Relaxed structures: Im-3m W(110) on Cmc21 SrBi2Ta2O9(100)

9 cells of W(110) on 2 of SrBi2Ta2O9(100), with [1-1-1] along [01-1]; the film is strained by +1.0% and −4.8% in the plane and +1.6% along its normal. The learned potential PET-MAD placed the film on the substrate, for up to three pairs of terminations. DFT then relaxed up to 6 Å on each side of the interface, with the rest of the substrate held and the rest of the film rigid, and the same atoms of each slab alone.

The interface (Bi16O72Sr8Ta16W54), relaxed in r2SCAN+rVV10:
166
Lattice="5.518 5.5331 0 -5.518 5.5331 0 0 0 51.2" pbc="T T F"
O -1.363 5.213 6.789
O 4.155 5.213 6.789
O -4.125 5.875 6.789
O 1.394 5.875 6.789
Bi -0.221 0.95 7.898
Bi -2.981 4.596 7.886
Bi 2.537 4.596 7.886
Bi -0.221 6.483 7.898
O 0.115 4.758 9.199
O -2.646 6.312 9.199
O 2.872 6.312 9.199
O 0.115 10.291 9.199
O -1.224 2.709 10.938
O 1.533 2.82 10.944
O -1.224 8.242 10.938
O 1.533 8.353 10.944
Ta 0.074 4.178 10.999
Ta -2.684 6.886 11
Ta 2.834 6.886 11
Ta 0.074 9.712 10.999
O -1.313 5.49 11.46
O 4.205 5.49 11.46
O -4.073 5.575 11.459
O 1.445 5.575 11.459
Sr 0.033 1.392 13.076
O 0.132 3.922 13.076
Sr -2.725 4.141 13.076
Sr 2.792 4.141 13.076
Sr 0.034 6.925 13.076
O -2.627 7.144 13.076
O 2.891 7.144 13.076
O 0.132 9.455 13.076
O -1.349 5.449 14.789
O 4.169 5.449 14.789
O -4.108 5.617 14.789
O 1.41 5.617 14.789
O -1.154 2.648 15.177
O 1.605 2.885 15.177
Ta 0.073 4.16 15.178
Ta -2.685 6.906 15.178
Ta 2.832 6.906 15.178
O -1.154 8.182 15.177
O 1.605 8.418 15.177
Ta 0.073 9.693 15.178
O 0.152 4.501 17.026
O -2.607 6.566 17.026
O 2.911 6.565 17.026
O 0.152 10.034 17.026
Bi -0.213 1.216 18.021
Bi -2.972 4.317 18.021
Bi 2.546 4.317 18.021
Bi -0.213 6.749 18.021
O -1.463 2.712 19.232
O 1.296 2.821 19.232
O -1.463 8.245 19.232
O 1.296 8.354 19.232
O -1.463 5.478 19.297
O 4.055 5.479 19.297
O -4.222 5.588 19.297
O 1.296 5.588 19.297
Bi -0.213 3.983 20.509
Bi -2.972 7.083 20.509
Bi 2.546 7.083 20.509
Bi -0.213 9.516 20.509
O 0.152 1.734 21.504
O -2.607 3.799 21.504
O 2.911 3.799 21.504
O 0.152 7.267 21.504
Ta 0.074 1.393 23.352
Ta -2.685 4.14 23.352
Ta 2.833 4.14 23.352
O -1.154 5.415 23.352
O 4.364 5.415 23.352
O -3.913 5.651 23.352
O 1.605 5.651 23.352
Ta 0.073 6.926 23.352
O -1.349 2.682 23.741
O 1.41 2.851 23.741
O -1.349 8.215 23.741
O 1.41 8.384 23.741
O 0.132 1.156 25.454
Sr 0.033 4.158 25.454
O -2.627 4.377 25.454
O 2.891 4.378 25.454
O 0.132 6.689 25.454
Sr -2.725 6.908 25.454
Sr 2.792 6.908 25.454
Sr 0.034 9.691 25.454
O 1.443 2.809 27.155
O 1.525 5.596 27.228
O -1.318 2.732 27.269
O -1.261 5.509 27.326
O 1.435 8.338 27.322
O -4.017 5.565 27.433
O -1.325 8.286 27.364
Ta 0.078 1.378 27.544
Ta 2.797 4.168 27.504
Ta -2.677 4.162 27.566
O 4.258 5.503 27.551
Ta 0.083 6.878 27.571
O 0.374 1.569 29.401
O -2.499 4.351 29.435
O 2.347 4.376 29.384
O 0.225 6.446 29.389
Bi 0.147 4.275 30.211
Bi -3.268 6.33 30.403
Bi 2.868 6.331 30.514
Bi -0.358 9.751 30.742
O 1.785 3.074 31.577
O -0.705 2.128 31.932
O -3.08 3.22 31.938
O -0.925 6.782 31.926
W -4.107 4.686 33.036
W 2.641 4.125 33.089
W 0.151 5.452 33.11
W 0.848 2.281 33.234
W -1.563 3.495 33.21
W 4.474 5.992 33.17
W -0.513 8.403 33.227
W 1.989 7.252 33.265
W -2.319 6.516 33.364
W -1.338 1.986 35.431
W 0.537 3.829 35.426
W 2.352 5.661 35.428
W -2.557 8.14 35.449
W 1.715 8.758 35.439
W -0.721 9.986 35.431
W -1.944 5.048 35.461
W -4.427 6.279 35.463
W -0.107 6.891 35.474
W 0.815 2.295 37.708
W -1.635 3.518 37.714
W 2.658 4.139 37.711
W -4.09 4.751 37.712
W 0.206 5.362 37.716
W 4.487 5.982 37.713
W -2.252 6.594 37.718
W 2.043 7.208 37.712
W -0.409 8.441 37.708
W -1.329 1.986 39.973
W 0.511 3.831 39.973
W -1.942 5.06 39.973
W 2.35 5.675 39.973
W -4.394 6.29 39.973
W -0.102 6.904 39.973
W -2.555 8.134 39.973
W 1.737 8.749 39.973
W -0.716 9.978 39.973
W 0.818 2.292 42.232
W -1.635 3.521 42.232
W 2.657 4.136 42.232
W -4.087 4.751 42.232
W 0.205 5.365 42.232
W 4.496 5.98 42.232
W -2.248 6.595 42.232
W 2.044 7.21 42.232
W -0.409 8.439 42.232
W -1.329 1.982 44.419
W 0.51 3.826 44.419
W -1.942 5.056 44.419
W 2.35 5.671 44.419
W -4.395 6.285 44.419
W -0.103 6.9 44.419
W -2.555 8.13 44.419
W 1.736 8.745 44.419
W -0.716 9.974 44.419

The strained slab of Im-3m W(110) alone (W54), relaxed in r2SCAN+rVV10:
54
Lattice="5.518 5.5331 0 -5.518 5.5331 0 0 0 25.6" pbc="T T F"
W 0.806 2.318 7.206
W -1.646 3.547 7.206
W 2.646 4.162 7.206
W -4.098 4.777 7.206
W 0.193 5.392 7.206
W 4.485 6.006 7.206
W -2.259 6.621 7.206
W 2.033 7.236 7.206
W -0.42 8.466 7.206
W -1.34 2.011 9.399
W 0.499 3.856 9.399
W -1.954 5.085 9.399
W 2.338 5.7 9.399
W -4.406 6.315 9.399
W -0.114 6.929 9.399
W -2.567 8.159 9.399
W 1.725 8.774 9.399
W -0.727 10.003 9.399
W 0.805 2.32 11.681
W -1.647 3.549 11.681
W 2.645 4.164 11.681
W -4.099 4.779 11.681
W 0.192 5.394 11.681
W 4.484 6.008 11.681
W -2.26 6.623 11.681
W 2.032 7.238 11.681
W -0.421 8.467 11.681
W -1.341 2.013 13.935
W 0.499 3.857 13.935
W -1.954 5.086 13.935
W 2.338 5.701 13.935
W -4.406 6.316 13.935
W -0.114 6.931 13.935
W -2.567 8.16 13.935
W 1.725 8.775 13.935
W -0.728 10.005 13.935
W 0.806 2.318 16.194
W -1.647 3.547 16.194
W 2.645 4.162 16.194
W -4.099 4.777 16.194
W 0.193 5.392 16.194
W 4.484 6.007 16.194
W -2.26 6.621 16.194
W 2.032 7.236 16.194
W -0.421 8.466 16.194
W -1.341 2.008 18.381
W 0.498 3.853 18.381
W -1.954 5.082 18.381
W 2.338 5.697 18.381
W -4.407 6.312 18.381
W -0.115 6.927 18.381
W -2.567 8.156 18.381
W 1.725 8.771 18.381
W -0.728 10.001 18.381
